Relaxed crystal structures

PrBi (Fm-3m), relaxed in r2SCAN:
{"group": "Fm-3m", "cell": {"a": 6.557}, "sites": [["Pr", "4a", 0, 0, 0], ["Bi", "4b", 0.5, 0.5, 0.5]]}
